Relaxed crystal structures

In2GaAs3 (P3m1), relaxed in r2SCAN:
{"group": "P3m1", "cell": {"a": 4.217, "c": 10.362}, "sites": [["Ga", "1a", 0, 0, 0], ["As", "1a", 0, 0, 0.2366], ["In", "1b", "1/3", "2/3", 0.3272], ["As", "1b", "1/3", "2/3", 0.5813], ["In", "1c", "2/3", "1/3", 0.6726], ["As", "1c", "2/3", "1/3", 0.9281]]}

In2GaAs3 (Imm2), relaxed in r2SCAN:
{"group": "Imm2", "cell": {"a": 4.206, "b": 12.638, "c": 5.973}, "sites": [["Ga", "2a", 0, 0, 0], ["In", "4d", 0, 0.3359, 1.0014], ["As", "2b", 0.5, 0, 0.2267], ["As", "4d", 0.5, 0.3408, 0.2649]]}

TlGa3As4 (I-42m), relaxed in r2SCAN:
{"group": "I-42m", "cell": {"a": 5.811, "c": 11.598}, "sites": [["Tl", "2a", 0, 0, 0], ["Ga", "2b", 0, 0, 0.5], ["Ga", "4d", 0, 0.5, 0.25], ["As", "8i", 0.2666, 0.2666, 0.1315]]}

KGaAs4 (Pnma), relaxed in r2SCAN:
{"group": "Pnma", "cell": {"a": 9.82, "b": 3.779, "c": 16.677}, "sites": [["K", "4c", 0.681, 0.75, 0.0679], ["Ga", "4c", 0.1725, 0.25, 0.1346], ["As", "4c", 0.3243, 0.75, 0.1085], ["As", "4c", 0.5866, 0.25, 0.2262], ["As", "4c", 0.4218, 0.75, 0.2439], ["As", "4c", 0.9695, 0.25, 0.0458]]}

CsGaSb4 (Pnma), relaxed in r2SCAN:
{"group": "Pnma", "cell": {"a": 10.961, "b": 4.259, "c": 18.704}, "sites": [["Cs", "4c", 0.6767, 0.75, 0.0678], ["Ga", "4c", 0.1701, 0.25, 0.1332], ["Sb", "4c", 0.3135, 0.75, 0.1121], ["Sb", "4c", 0.5833, 0.25, 0.2334], ["Sb", "4c", 0.4104, 0.75, 0.2535], ["Sb", "4c", 0.9719, 0.25, 0.0488]]}

In4Ga2SbAs5 (Pmm2), relaxed in r2SCAN:
{"group": "Pmm2", "cell": {"a": 4.266, "b": 12.783, "c": 6.054}, "sites": [["Ga", "1a", 0, 0, 0.98], ["Ga", "1d", 0.5, 0.5, 0.509], ["In", "2g", 0, 0.3381, 0.0116], ["In", "2h", 0.5, 0.1744, 0.5133], ["Sb", "1c", 0.5, 0, 0.2325], ["As", "1b", 0, 0.5, 0.7338], ["As", "2h", 0.5, 0.3451, 0.2695], ["As", "2g", 0, 0.1649, 0.7683]]}

In2GaAs3 (I-4m2), relaxed in r2SCAN:
{"group": "I-4m2", "cell": {"a": 4.207, "c": 17.967}, "sites": [["In", "4e", 0, 0, 0.3372], ["Ga", "2a", 0, 0, 0], ["As", "2c", 0, 0.5, 0.25], ["As", "4f", 0, 0.5, 0.5749]]}
